Relaxed surfaces of Cu9Au2Ge (P4/mmm)

Miller indices refer to the conventional cell with roughly a = 3.8 Å, c = 11.1 Å. A slab's termination, or an adsorbate's site, needn't be the most stable one. Unless it was free, the lattice is the bulk crystal's, which may come from another functional.

A (113) slab with Au2Cu7Ge3 beyond the crystal's formula (10 Au, 43 Cu and 7 Ge atoms), relaxed in r2SCAN:
60
Lattice="5.2833 0 0 2.6416 13.576 0 0 0 27.0891" pbc="T T F"
Ge 2.636 10.504 8.948
Au 5.28 1.373 9.183
Au 2.638 5.973 9.194
Cu 2.637 1.409 9.279
Cu 1.367 3.645 9.278
Cu 3.908 3.645 9.28
Cu 5.28 6.081 9.341
Cu 3.967 8.291 9.349
Cu 6.594 8.291 9.348
Ge 5.28 10.49 9.251
Cu 3.93 12.635 9.293
Cu 6.626 12.637 9.291
Cu 1.314 2.13 11.371
Cu 3.964 2.13 11.37
Cu 2.639 4.447 11.378
Au 5.281 4.417 11.368
Cu 1.325 6.746 11.433
Cu 3.954 6.746 11.433
Cu 5.281 8.954 11.432
Cu 3.948 11.1 11.411
Cu 6.613 11.101 11.411
Cu 2.638 13.434 11.407
Au 5.28 13.418 11.415
Ge 2.639 8.951 11.459
Cu 1.321 0.62 13.545
Cu 3.962 0.62 13.545
Au 2.643 2.89 13.512
Cu 5.284 2.911 13.524
Cu 1.321 5.204 13.522
Cu 3.962 5.205 13.523
Cu 2.642 7.408 13.545
Ge 5.283 7.408 13.545
Cu 3.963 9.612 13.567
Cu 6.604 9.611 13.567
Au 2.641 11.926 13.577
Cu 5.283 11.904 13.565
Ge 2.644 5.865 15.63
Cu 2.645 1.382 15.682
Au 5.287 1.398 15.674
Cu 1.335 3.715 15.678
Cu 3.953 3.714 15.678
Cu 5.286 5.861 15.657
Cu 3.959 8.069 15.656
Cu 6.612 8.069 15.657
Cu 2.644 10.369 15.711
Au 5.286 10.398 15.721
Cu 3.969 12.686 15.719
Cu 6.603 12.686 15.719
Cu 1.316 6.525 17.74
Cu 3.973 6.525 17.741
Cu 5.287 8.735 17.748
Cu 1.353 2.181 17.796
Cu 3.941 2.179 17.798
Ge 5.286 4.326 17.838
Cu 3.916 11.171 17.811
Cu 6.658 11.171 17.809
Cu 2.646 13.407 17.81
Au 2.646 8.842 17.895
Au 5.287 13.442 17.906
Ge 2.647 4.312 18.141

A (113) slab with Cu18Ge6 beyond the crystal's formula (6 Au, 45 Cu and 9 Ge atoms), relaxed in r2SCAN:
60
Lattice="5.2833 0 0 2.6416 13.576 0 0 0 22.888" pbc="T T F"
Ge 2.641 12.05 7.042
Ge 2.642 2.956 7.104
Ge 5.288 7.477 7.088
Cu 1.363 0.658 7.194
Cu 3.919 0.657 7.194
Cu 5.284 2.996 7.207
Cu 1.285 5.221 7.205
Cu 4.004 5.22 7.205
Cu 3.956 9.766 7.231
Cu 6.613 9.767 7.229
Cu 5.283 12.015 7.185
Cu 2.645 7.581 7.28
Cu 2.64 1.441 9.279
Au 5.283 1.407 9.321
Cu 1.346 3.687 9.273
Cu 3.936 3.686 9.274
Au 2.642 5.974 9.344
Cu 5.284 6.051 9.305
Cu 3.996 8.271 9.34
Cu 6.574 8.273 9.339
Cu 2.642 10.483 9.279
Ge 5.283 10.501 9.287
Cu 3.942 12.672 9.279
Cu 6.623 12.672 9.28
Cu 1.321 2.162 11.444
Cu 3.962 2.162 11.444
Au 5.283 4.44 11.432
Ge 2.642 8.95 11.444
Cu 5.283 8.95 11.444
Cu 3.966 11.146 11.394
Cu 6.6 11.146 11.393
Cu 2.642 13.449 11.435
Cu 2.642 4.45 11.453
Cu 1.317 6.754 11.494
Cu 3.966 6.754 11.495
Au 5.283 13.46 11.456
Cu 3.993 9.627 13.549
Cu 6.571 9.628 13.548
Au 2.641 11.925 13.544
Cu 1.295 0.637 13.615
Cu 3.989 0.637 13.614
Au 2.642 2.917 13.567
Cu 5.284 2.883 13.609
Cu 1.341 5.228 13.609
Cu 3.943 5.228 13.608
Cu 2.641 7.417 13.609
Ge 5.284 7.398 13.601
Cu 5.283 11.849 13.583
Cu 2.639 10.319 15.609
Cu 2.641 1.328 15.681
Cu 1.279 3.666 15.694
Cu 4.006 3.667 15.694
Cu 5.284 5.885 15.703
Cu 3.953 8.133 15.659
Cu 6.611 8.134 15.657
Cu 3.998 12.679 15.683
Cu 6.563 12.68 15.683
Ge 5.283 1.368 15.784
Ge 2.642 5.849 15.846
Ge 5.278 10.422 15.8

A (113) slab with Cu9Ge3 beyond the crystal's formula (8 Au, 45 Cu and 7 Ge atoms), relaxed in r2SCAN:
60
Lattice="5.2833 0 0 2.6416 13.576 0 0 0 22.888" pbc="T T F"
Ge 2.641 12.006 7.034
Au 2.639 2.962 7.104
Ge 5.283 7.519 7.089
Cu 1.35 0.596 7.204
Cu 3.932 0.598 7.203
Cu 5.281 3.017 7.204
Cu 1.262 5.275 7.206
Cu 4.015 5.277 7.206
Cu 3.953 9.755 7.224
Cu 6.615 9.755 7.222
Cu 5.283 11.991 7.192
Cu 2.64 7.587 7.278
Cu 2.641 1.401 9.283
Au 5.283 1.415 9.305
Cu 1.312 3.703 9.285
Cu 3.968 3.703 9.285
Au 2.639 5.965 9.343
Cu 5.281 6.064 9.319
Cu 3.99 8.269 9.347
Cu 6.573 8.269 9.346
Cu 2.641 10.472 9.281
Ge 5.284 10.498 9.277
Cu 3.932 12.665 9.289
Cu 6.635 12.665 9.287
Cu 1.321 2.162 11.444
Cu 3.962 2.162 11.444
Cu 2.641 4.431 11.446
Au 5.282 4.451 11.445
Ge 2.642 8.95 11.444
Cu 5.283 8.95 11.444
Cu 3.965 11.143 11.389
Cu 6.605 11.144 11.389
Au 5.285 13.449 11.443
Cu 2.643 13.469 11.442
Cu 1.319 6.757 11.499
Cu 3.962 6.756 11.499
Cu 3.993 9.631 13.542
Cu 6.577 9.63 13.541
Au 2.644 11.935 13.546
Cu 1.33 0.621 13.603
Cu 3.957 0.621 13.603
Au 2.642 2.909 13.584
Cu 5.284 2.923 13.605
Cu 1.352 5.235 13.599
Cu 3.932 5.234 13.601
Cu 2.642 7.428 13.607
Ge 5.283 7.402 13.611
Cu 5.286 11.836 13.569
Cu 2.643 10.312 15.61
Cu 2.644 1.307 15.684
Cu 1.291 3.728 15.685
Cu 3.993 3.726 15.686
Cu 5.283 5.909 15.696
Cu 3.952 8.144 15.666
Cu 6.614 8.144 15.665
Cu 4.022 12.624 15.682
Cu 6.551 12.622 15.682
Au 5.286 1.361 15.784
Ge 5.283 10.381 15.799
Ge 2.642 5.894 15.854

A (113) slab (10 Au, 45 Cu and 5 Ge atoms), relaxed in r2SCAN:
60
Lattice="5.2833 0 0 2.6416 13.576 0 0 0 22.888" pbc="T T F"
Au 2.64 2.921 7.082
Au 5.281 7.539 7.09
Ge 2.641 12.036 7.05
Cu 1.34 0.604 7.201
Cu 3.942 0.604 7.198
Cu 5.281 2.98 7.185
Cu 1.271 5.202 7.185
Cu 4.007 5.202 7.185
Cu 2.639 7.607 7.245
Cu 5.283 12.022 7.197
Cu 3.93 9.83 7.263
Cu 6.633 9.829 7.263
Cu 2.641 1.392 9.286
Au 5.283 1.404 9.317
Cu 1.322 3.684 9.277
Cu 3.958 3.683 9.277
Au 2.64 5.967 9.287
Cu 5.281 5.998 9.287
Cu 3.964 8.289 9.338
Cu 6.597 8.288 9.339
Cu 2.639 10.507 9.344
Ge 5.282 10.504 9.322
Cu 3.94 12.665 9.301
Cu 6.625 12.666 9.302
Cu 1.321 2.162 11.444
Cu 3.962 2.162 11.444
Cu 2.641 4.449 11.424
Au 5.283 4.439 11.434
Cu 1.316 6.752 11.442
Cu 3.968 6.753 11.441
Ge 2.642 8.95 11.444
Cu 5.283 8.95 11.444
Cu 3.967 11.148 11.446
Cu 6.599 11.147 11.448
Cu 2.642 13.45 11.464
Au 5.283 13.46 11.454
Cu 2.644 7.393 13.544
Cu 3.97 9.612 13.549
Cu 1.32 0.64 13.611
Cu 3.967 0.64 13.611
Au 2.642 2.92 13.571
Cu 5.284 2.931 13.602
Cu 1.344 5.234 13.587
Cu 3.942 5.234 13.587
Ge 5.285 7.396 13.566
Cu 6.603 9.611 13.55
Au 2.644 11.932 13.601
Cu 5.285 11.901 13.601
Cu 3.934 8.071 15.625
Cu 6.636 8.07 15.625
Cu 2.644 10.293 15.643
Cu 2.644 1.344 15.703
Cu 1.301 3.72 15.687
Cu 3.983 3.72 15.69
Cu 5.283 5.877 15.691
Cu 4.012 12.698 15.703
Cu 6.56 12.698 15.703
Au 5.285 1.403 15.806
Ge 2.642 5.864 15.838
Au 5.285 10.36 15.798

A (113) slab with Au4Cu7Ge3 beyond the crystal's formula (12 Au, 43 Cu and 7 Ge atoms), relaxed in r2SCAN:
62
Lattice="5.2833 0 0 2.6416 13.576 0 0 0 27.1075" pbc="T T F"
Au 5.286 1.337 7.317
Ge 5.28 8.936 8.942
Au 5.281 4.453 9.193
Au 5.28 13.379 9.167
Cu 1.333 2.155 9.271
Cu 3.949 2.152 9.269
Ge 2.64 8.926 9.283
Cu 3.993 11.054 9.305
Cu 6.565 11.053 9.307
Cu 2.637 13.329 9.257
Cu 2.64 4.552 9.361
Cu 1.326 6.75 9.358
Cu 3.952 6.75 9.357
Cu 1.32 0.589 11.362
Cu 3.959 0.589 11.363
Au 2.64 2.86 11.376
Cu 5.281 2.897 11.392
Cu 1.304 5.193 11.442
Cu 3.976 5.195 11.442
Cu 2.639 7.397 11.449
Cu 3.97 9.554 11.431
Cu 6.593 9.552 11.431
Au 2.639 11.879 11.414
Cu 5.28 11.908 11.407
Ge 5.282 7.413 11.469
Au 5.284 1.34 13.525
Cu 2.643 1.36 13.543
Cu 1.324 3.66 13.526
Cu 3.959 3.66 13.525
Ge 2.642 5.866 13.554
Cu 5.283 5.866 13.554
Cu 3.959 8.072 13.582
Cu 6.607 8.071 13.583
Cu 2.641 10.371 13.565
Au 5.283 10.391 13.582
Cu 3.962 12.654 13.554
Cu 6.604 12.654 13.554
Ge 5.285 4.318 15.638
Cu 1.313 2.178 15.676
Cu 3.974 2.179 15.676
Cu 2.644 4.334 15.658
Cu 1.307 6.537 15.666
Cu 3.979 6.539 15.666
Cu 5.285 8.834 15.716
Au 2.643 8.872 15.732
Cu 3.964 11.142 15.745
Cu 6.608 11.142 15.745
Cu 2.645 13.399 15.7
Au 5.286 13.428 15.693
Cu 3.957 4.981 17.749
Cu 2.643 7.18 17.747
Cu 1.291 0.677 17.803
Cu 4.001 0.678 17.8
Ge 2.644 2.805 17.824
Cu 1.331 4.981 17.75
Cu 3.951 9.577 17.837
Cu 6.618 9.579 17.838
Au 5.286 7.278 17.915
Au 2.645 11.928 17.941
Cu 5.287 11.979 17.85
Ge 5.287 2.795 18.165
Au 5.28 10.394 19.79

A (113) slab with Au2Cu6Ge4 beyond the crystal's formula (10 Au, 42 Cu and 8 Ge atoms), relaxed in r2SCAN:
60
Lattice="5.2833 0 0 2.6416 13.576 0 0 0 29.2339" pbc="T T F"
Ge 2.638 10.533 9.052
Cu 2.64 1.268 9.334
Au 5.282 1.314 9.296
Ge 5.28 10.489 9.332
Cu 3.95 12.631 9.337
Cu 6.612 12.631 9.336
Ge 2.641 8.873 11.182
Cu 1.335 2.235 11.338
Cu 3.946 2.235 11.338
Au 5.282 4.496 11.274
Cu 5.281 8.926 11.333
Cu 2.641 4.536 11.444
Cu 1.354 6.749 11.505
Cu 3.926 6.748 11.506
Cu 3.949 11.092 11.456
Cu 6.614 11.092 11.456
Au 5.282 13.429 11.468
Cu 2.641 13.451 11.463
Cu 1.313 0.62 13.543
Cu 3.971 0.622 13.542
Au 2.641 2.889 13.532
Cu 5.283 2.924 13.49
Cu 1.317 5.19 13.548
Cu 3.967 5.19 13.549
Ge 5.283 7.451 13.517
Cu 3.932 9.569 13.515
Cu 6.636 9.569 13.516
Au 2.641 11.893 13.584
Cu 5.282 11.874 13.562
Cu 2.642 7.381 13.655
Cu 5.283 5.892 15.579
Cu 2.643 1.4 15.672
Au 5.284 1.381 15.65
Cu 1.289 3.705 15.718
Cu 3.993 3.705 15.719
Ge 2.642 5.823 15.717
Cu 3.958 8.084 15.685
Cu 6.608 8.083 15.686
Cu 2.642 10.349 15.744
Au 5.284 10.385 15.701
Cu 3.954 12.651 15.692
Cu 6.612 12.653 15.691
Cu 1.288 6.525 17.729
Cu 3.999 6.525 17.728
Cu 1.311 2.181 17.778
Cu 3.976 2.181 17.778
Cu 5.284 8.738 17.79
Cu 2.642 13.399 17.771
Au 5.284 13.42 17.766
Cu 2.644 4.347 17.901
Cu 3.979 11.038 17.896
Cu 6.59 11.039 17.896
Au 2.643 8.777 17.96
Ge 5.284 4.4 18.052
Cu 1.312 0.643 19.898
Cu 3.975 0.643 19.897
Ge 2.645 2.784 19.902
Au 2.643 11.96 19.938
Cu 5.285 12.006 19.9
Ge 5.287 2.74 20.182

A (113) slab with Au2 beyond the crystal's formula (12 Au, 45 Cu and 5 Ge atoms), relaxed in r2SCAN:
62
Lattice="5.2833 0 0 2.6416 13.576 0 0 0 27.1075" pbc="T T F"
Au 5.279 1.344 7.316
Au 5.28 4.478 9.195
Ge 2.64 8.934 9.171
Au 5.281 13.384 9.161
Cu 1.327 2.162 9.273
Cu 3.949 2.163 9.272
Cu 5.283 8.92 9.31
Cu 3.986 11.064 9.312
Cu 6.578 11.064 9.31
Cu 2.639 13.361 9.267
Cu 2.639 4.543 9.366
Cu 1.349 6.75 9.378
Cu 3.93 6.75 9.376
Cu 1.322 0.597 11.371
Cu 3.957 0.597 11.37
Au 2.639 2.864 11.387
Cu 5.281 2.903 11.396
Cu 1.308 5.194 11.448
Cu 3.97 5.195 11.447
Ge 5.28 7.421 11.449
Cu 3.94 9.577 11.418
Cu 6.625 9.576 11.417
Au 2.64 11.9 11.418
Cu 5.282 11.897 11.386
Cu 2.639 7.412 11.461
Au 5.282 1.347 13.546
Cu 2.641 1.36 13.545
Cu 1.32 3.663 13.539
Cu 3.963 3.663 13.539
Ge 2.642 5.866 13.554
Cu 5.283 5.866 13.554
Cu 3.963 8.069 13.568
Cu 6.604 8.068 13.569
Cu 2.642 10.371 13.563
Au 5.284 10.384 13.562
Cu 3.962 12.654 13.554
Cu 6.604 12.654 13.554
Cu 2.644 4.319 15.647
Cu 1.344 2.155 15.689
Cu 3.942 2.155 15.69
Ge 5.287 4.31 15.659
Cu 1.313 6.537 15.661
Cu 3.976 6.538 15.66
Cu 5.286 8.829 15.711
Au 2.644 8.867 15.72
Cu 3.961 11.135 15.737
Cu 6.61 11.134 15.737
Cu 2.643 13.41 15.722
Au 5.285 13.408 15.689
Cu 1.354 4.981 17.732
Cu 3.935 4.982 17.73
Cu 2.644 7.188 17.742
Cu 1.298 0.667 17.795
Cu 3.988 0.667 17.798
Cu 5.284 2.812 17.797
Cu 3.956 9.569 17.835
Cu 6.617 9.569 17.835
Cu 5.286 11.947 17.84
Ge 2.643 2.797 17.936
Au 5.287 7.253 17.913
Au 2.644 11.924 17.946
Au 5.287 10.388 19.792

A (113) slab with Au2Cu4Ge4 beyond the crystal's formula (10 Au, 40 Cu and 8 Ge atoms), relaxed in r2SCAN:
58
Lattice="5.2833 0 0 2.6416 13.576 0 0 0 29.2339" pbc="T T F"
Ge 2.641 10.433 9.034
Ge 5.284 10.487 9.341
Au 5.286 1.255 9.353
Cu 3.902 12.555 9.388
Cu 6.666 12.556 9.388
Ge 2.642 8.872 11.207
Au 5.283 4.489 11.295
Cu 5.284 8.93 11.335
Cu 1.308 2.225 11.398
Cu 3.975 2.225 11.398
Au 5.283 13.513 11.362
Cu 2.642 4.538 11.481
Cu 1.35 6.744 11.495
Cu 3.933 6.744 11.496
Cu 3.96 11.102 11.475
Cu 6.607 11.103 11.474
Cu 2.641 13.456 11.47
Cu 1.33 0.617 13.532
Cu 3.953 0.617 13.531
Cu 5.283 2.939 13.535
Ge 5.284 7.449 13.509
Cu 3.932 9.574 13.508
Cu 6.636 9.574 13.509
Cu 5.284 11.911 13.543
Au 2.641 2.891 13.557
Cu 1.313 5.197 13.569
Cu 3.969 5.197 13.569
Cu 2.641 7.377 13.634
Au 2.642 11.912 13.585
Au 5.283 1.361 15.649
Cu 5.283 5.897 15.6
Cu 2.641 1.362 15.691
Cu 1.289 3.699 15.725
Cu 3.993 3.7 15.726
Ge 2.641 5.825 15.725
Cu 3.956 8.077 15.665
Cu 6.612 8.077 15.665
Cu 2.642 10.335 15.699
Au 5.284 10.383 15.677
Cu 3.972 12.656 15.703
Cu 6.595 12.657 15.702
Cu 1.291 6.53 17.739
Cu 3.992 6.529 17.738
Cu 1.318 2.171 17.76
Cu 3.965 2.171 17.759
Cu 5.283 8.736 17.753
Cu 3.95 11.048 17.836
Cu 6.617 11.048 17.836
Cu 2.642 13.393 17.763
Cu 2.641 4.343 17.899
Au 2.642 8.785 17.939
Au 5.284 13.336 17.872
Ge 5.283 4.402 18.027
Cu 1.259 0.717 19.846
Cu 4.023 0.718 19.846
Ge 2.641 2.787 19.892
Au 2.639 12.019 19.881
Ge 5.284 2.841 20.2

A (113) slab with Au6Cu18 beyond the crystal's formula (12 Au, 45 Cu and 3 Ge atoms), relaxed in r2SCAN:
60
Lattice="5.2833 0 0 2.6416 13.576 0 0 0 22.888" pbc="T T F"
Au 2.638 11.997 7.034
Au 2.638 2.945 7.082
Au 5.281 7.478 7.106
Cu 1.369 0.648 7.188
Cu 3.907 0.648 7.188
Cu 5.28 2.981 7.188
Cu 1.276 5.189 7.2
Cu 4.001 5.189 7.202
Cu 2.638 7.556 7.24
Cu 3.947 9.735 7.239
Cu 6.614 9.736 7.238
Cu 5.28 11.997 7.194
Cu 2.639 1.41 9.291
Au 5.28 1.397 9.299
Cu 1.323 3.68 9.29
Cu 3.953 3.681 9.291
Au 2.638 5.963 9.315
Cu 5.28 5.991 9.318
Cu 2.639 10.485 9.313
Ge 5.282 10.496 9.29
Cu 3.966 12.684 9.288
Cu 6.597 12.683 9.288
Cu 3.968 8.272 9.353
Cu 6.593 8.272 9.353
Cu 1.321 2.162 11.444
Cu 3.962 2.162 11.444
Au 5.283 4.428 11.435
Ge 2.642 8.95 11.444
Cu 5.283 8.95 11.444
Cu 3.966 11.151 11.407
Cu 6.6 11.152 11.408
Cu 2.642 13.443 11.429
Cu 2.642 4.457 11.459
Cu 1.317 6.748 11.481
Cu 3.966 6.747 11.48
Au 5.283 13.471 11.453
Cu 3.974 9.628 13.535
Cu 6.598 9.628 13.535
Cu 1.319 0.643 13.598
Cu 3.972 0.643 13.597
Au 2.645 2.926 13.589
Cu 5.286 2.913 13.597
Cu 1.318 5.216 13.6
Cu 3.97 5.217 13.6
Cu 2.644 7.414 13.575
Ge 5.285 7.404 13.598
Au 2.645 11.937 13.573
Cu 5.287 11.909 13.57
Cu 6.62 8.164 15.649
Cu 2.645 10.343 15.648
Cu 2.645 1.343 15.7
Cu 1.273 3.675 15.7
Cu 4.018 3.675 15.7
Cu 5.286 5.902 15.694
Cu 3.953 8.164 15.65
Cu 4.007 12.711 15.688
Cu 6.565 12.711 15.686
Au 5.287 1.379 15.806
Au 5.286 10.422 15.782
Au 2.645 5.903 15.854
